Relaxed structures: Fm-3m BaO(100) on P63/mmc CuAlO2(10-10)

4 cells of BaO(100) on 2 of CuAlO2(10-10), with [001] along [1-210]; the film is strained by +2.7% and +2.4% in the plane and −1.4% along its normal. The learned potential PET-MAD placed the film on the substrate, for up to three pairs of terminations. DFT then relaxed up to 6 Å on each side of the interface, with the rest of the substrate held and the rest of the film rigid, and the same atoms of each slab alone.

The strained slab of Fm-3m BaO(100) alone (28 Ba and 28 O atoms), relaxed in r2SCAN+rVV10:
56
Lattice="5.667 0 0 0 11.297 0 0 0 30.24" pbc="T T F"
Ba 1.048 0.982 7.007
Ba 3.882 3.806 7.007
Ba 1.046 6.629 7.007
Ba 3.882 9.454 7.008
O 3.743 0.863 7.125
O 0.909 3.689 7.125
O 3.742 6.51 7.125
O 0.909 9.334 7.125
O 1.024 0.963 9.607
O 3.858 3.787 9.609
O 1.025 6.61 9.61
O 3.857 9.435 9.608
Ba 3.872 0.978 9.675
Ba 1.04 3.803 9.676
Ba 3.872 6.624 9.675
Ba 1.041 9.449 9.675
Ba 1.027 0.968 12.406
O 3.86 0.968 12.406
O 1.027 3.792 12.406
Ba 3.86 3.792 12.406
Ba 1.027 6.616 12.406
O 3.86 6.616 12.406
O 1.027 9.441 12.406
Ba 3.86 9.441 12.406
O 1.027 0.968 15.127
Ba 3.86 0.968 15.127
Ba 1.027 3.792 15.127
O 3.86 3.792 15.127
O 1.027 6.616 15.127
Ba 3.86 6.616 15.127
Ba 1.027 9.441 15.127
O 3.86 9.441 15.127
Ba 1.027 0.968 17.848
O 3.86 0.968 17.848
O 1.027 3.792 17.848
Ba 3.86 3.792 17.848
Ba 1.027 6.616 17.848
O 3.86 6.616 17.848
O 1.027 9.441 17.848
Ba 3.86 9.441 17.848
O 1.009 0.963 20.641
Ba 3.864 0.971 20.585
Ba 1.03 3.795 20.585
O 3.842 3.787 20.641
O 1.009 6.611 20.641
Ba 3.864 6.62 20.585
Ba 1.03 9.444 20.585
O 3.842 9.436 20.641
O 3.853 0.947 23.141
O 1.02 3.771 23.141
O 3.853 6.596 23.141
O 1.02 9.42 23.141
Ba 1.024 0.965 23.257
Ba 3.857 3.789 23.257
Ba 1.024 6.613 23.257
Ba 3.857 9.438 23.257
